Relaxed structures from a DFT study of the aqueous cleavage of the Ge-Si bond of Ge(GeH3)2(OH)-SiH3 (a cluster model of SiGe) by OH⁻; 3 further explicit waters

They can include metastable forms and fragments. Learned potentials proposed many of the starting structures.

The reactants' complex (3 Ge, 17 H, 5 O and 1 Si atoms, charge -1, singlet), relaxed in B3LYP-D4 in a continuum of water:
26
pbc="F F F"
O -0.612 0.826 -0.146
Ge -0.184 -0.843 0.343
Ge -1.687 -2.4 -0.811
Ge 2.128 -1.29 -0.345
Si -0.409 -1.035 2.729
O 2.315 2.95 -1.009
O 0.661 2.623 1.232
O 0.484 1.375 -2.444
O -3.198 1.133 -0.418
H 1.752 2.412 -1.611
H -1.406 -3.869 -0.422
H -1.526 -2.28 -2.344
H -3.168 -2.101 -0.477
H 2.267 -1.229 -1.884
H 3.103 -0.25 0.251
H 2.599 -2.691 0.11
H 0.492 -0.071 3.419
H -0.061 -2.406 3.192
H -1.805 -0.741 3.156
H 1.828 2.896 -0.155
H 0.145 1.901 0.727
H 1.08 2.16 1.972
H 0.029 1.136 -1.563
H 0.917 0.554 -2.723
H -3.546 0.23 -0.473
H -2.199 1.008 -0.306

The products' complex (3 Ge, 17 H, 5 O and 1 Si atoms, charge -1, singlet), relaxed in B3LYP-D4 in a continuum of water:
26
pbc="F F F"
O 2.548 -0.254 1.058
Ge 0.709 -0.28 0.717
Ge 0.529 -2.34 -0.607
Ge -0.393 -0.266 2.908
Si -3.068 0.037 -0.856
O 0.328 1.162 -0.209
O 1.193 0.919 -2.629
O 3.622 0.005 -1.531
O -0.904 3.048 1.093
H 2.782 0.495 1.628
H 1.905 -3.025 -0.751
H -0.438 -3.344 0.056
H -0.007 -2.026 -2.021
H -1.911 -0.032 2.761
H 0.185 0.854 3.801
H -0.182 -1.612 3.634
H -4.433 -0.456 -1.173
H -2.352 0.33 -2.12
H -2.342 -1.007 -0.096
H -3.177 1.268 -0.037
H 0.812 1.024 -1.684
H 0.724 0.157 -3
H 2.808 0.315 -1.991
H 3.334 -0.085 -0.595
H -1.841 2.807 1.055
H -0.431 2.305 0.588

An intermediate (3 Ge, 17 H, 5 O and 1 Si atoms, charge -1, singlet), relaxed in B3LYP-D4 in a continuum of water:
26
pbc="F F F"
O 1.123 0.721 2.168
Ge 0.194 0.511 0.39
Ge 2.333 0.395 -0.77
Ge -0.9 -1.568 1.048
Si -1.035 2.557 0.447
O -0.771 0.247 -1.589
O 2.602 -1.477 2.517
O 0.03 -2.104 -2.492
O -3.404 0.243 -1.751
H 0.471 0.776 2.883
H 2.682 -1.065 -1.139
H 2.284 1.199 -2.089
H 3.5 0.95 0.079
H -2.132 -1.931 0.192
H 0.093 -2.752 0.968
H -1.36 -1.471 2.522
H -2.498 2.281 0.447
H -0.733 3.385 1.647
H -0.731 3.374 -0.76
H -0.438 0.919 -2.203
H 2.103 -2.17 2.059
H 2.039 -0.657 2.406
H 0.927 -2.204 -2.143
H -0.267 -1.202 -2.155
H -2.398 0.26 -1.673
H -3.713 0.784 -1.01

An intermediate (3 Ge, 17 H, 5 O and 1 Si atoms, charge -1, singlet), relaxed in B3LYP-D4 in a continuum of water:
26
pbc="F F F"
O -0.943 1.078 -0.921
Ge 0.335 -0.233 -0.97
Ge 2.247 0.57 -2.258
Ge -0.883 -2.253 -1.601
Si -1.121 -2.277 2.438
O 0.972 -0.366 0.738
O 0.39 3.416 -0.298
O -2.952 0.563 0.882
O 1.598 2.059 1.742
H -0.525 1.957 -0.74
H 2.979 1.673 -1.47
H 3.221 -0.593 -2.524
H 1.762 1.141 -3.604
H -0.055 -3.493 -1.218
H -2.248 -2.3 -0.892
H -1.105 -2.247 -3.127
H -2.589 -1.844 2.342
H -1.35 -3.722 2.005
H -1.118 -2.523 3.944
H 0.364 -0.94 1.312
H 1.045 3.576 -0.995
H 0.902 2.997 0.44
H -2.668 -0.247 1.342
H -2.223 0.753 0.243
H 2.565 2.117 1.768
H 1.401 1.138 1.421
